Relaxed point defects in YZr4N6 (Cmcm)

Each is one defect in a periodic cell, named by the atoms that it adds and removes. Nearby atoms may have rearranged, and its site needn't be the most stable one. Unless it was free, the lattice is the bulk crystal's, which may come from another functional.

One N vacancy (N59Y10Zr40), relaxed in r2SCAN:
109
Lattice="-8.007 -5.357 0 0 -10.714 0 0 -21.428 16.3619" pbc="T T T"
N -3.202 -10.719 0.001
N -4.805 -5.362 0.001
Zr -6.405 -14.676 0.793
Zr -4.808 -9.319 0.794
Zr -1.602 -9.319 0.793
Zr -3.199 -3.962 0.794
Zr 0 -3.966 0.791
N -4.805 -13.169 1.344
N -1.601 -13.169 1.344
N -6.406 -7.812 1.344
N -3.202 -7.812 1.344
N 0 -7.812 1.342
Zr -6.407 -11.862 2.268
Zr -3.203 -11.86 2.264
Zr 0 -11.865 2.261
Zr -4.804 -6.503 2.264
Zr -1.6 -6.505 2.268
N -6.405 -15.701 2.61
N -3.202 -15.702 2.613
N -4.805 -10.345 2.613
N -1.602 -10.344 2.61
N 0 -4.988 2.612
Y -6.408 -19.83 4.092
N -4.804 -18.144 4.094
Y -4.805 -14.474 4.096
Y -1.599 -14.473 4.092
N -6.41 -12.789 4.098
N -3.203 -12.787 4.094
N 0 -12.785 4.093
Y -3.202 -9.117 4.096
Y 0 -9.126 4.08
N -1.597 -7.432 4.098
N -4.803 -21.051 5.569
N -6.41 -15.69 5.572
N -3.204 -15.694 5.569
N 0 -15.689 5.571
N -1.597 -10.333 5.572
Zr -6.399 -22.554 5.925
Zr -4.804 -17.215 5.925
Zr -1.608 -17.197 5.925
Zr -3.203 -11.858 5.925
Zr 0 -11.853 5.926
N -6.402 -18.517 6.842
N -3.205 -18.519 6.838
N -4.802 -13.162 6.838
N -1.605 -13.16 6.842
N 0 -18.496 6.888
Zr -4.809 -20.02 7.389
Zr -1.613 -20.026 7.396
Zr -6.394 -14.669 7.396
Zr -3.198 -14.663 7.389
Zr 0 -14.665 7.408
N -6.408 -21.429 8.189
N -3.206 -21.413 8.191
N 0 -21.419 8.176
N -4.801 -16.056 8.191
N -1.599 -16.072 8.189
Zr 0 -17.499 8.88
Zr -4.809 -22.827 8.99
Zr -1.589 -22.825 8.978
Zr -6.418 -17.468 8.978
Zr -3.198 -17.47 8.99
N -6.419 -24.317 9.531
N -3.198 -24.325 9.545
N -4.809 -18.968 9.545
N -1.588 -18.96 9.531
N 0 -13.606 9.516
Zr -4.811 -25.645 10.437
Zr -3.196 -20.288 10.437
Zr 0 -20.259 10.45
Zr -6.346 -20.243 10.418
Zr -1.661 -14.886 10.418
N -6.409 -27.153 10.8
N -4.805 -21.8 10.808
N -1.598 -21.796 10.8
N -3.202 -16.443 10.808
N -6.416 -30.075 12.26
Y -4.819 -28.375 12.265
N -4.789 -24.721 12.283
N -1.591 -24.718 12.26
Y -6.363 -23.07 12.32
Y -3.188 -23.018 12.265
Y 0 -23.015 12.257
N -3.218 -19.364 12.283
N 0 -19.344 12.284
Y -1.644 -17.713 12.32
N 0 -27.178 13.718
N -6.407 -27.163 13.751
N -3.206 -27.168 13.754
N -4.801 -21.811 13.754
N -1.6 -21.806 13.751
Zr -6.408 -31.003 14.089
Zr -3.209 -31.009 14.109
Zr -4.798 -25.652 14.109
Zr -1.599 -25.646 14.089
Zr 0 -20.296 14.109
N -4.809 -29.701 15.021
N -1.602 -29.692 15.012
N -6.405 -24.335 15.012
N -3.198 -24.344 15.021
N 0 -24.345 15.013
Zr -4.801 -33.548 15.577
Zr -6.407 -28.196 15.568
Zr -3.206 -28.191 15.577
Zr 0 -28.187 15.564
Zr -1.6 -22.839 15.568
N -6.407 -32.148 16.357
N -1.6 -26.791 16.357
N 0 -21.43 16.359
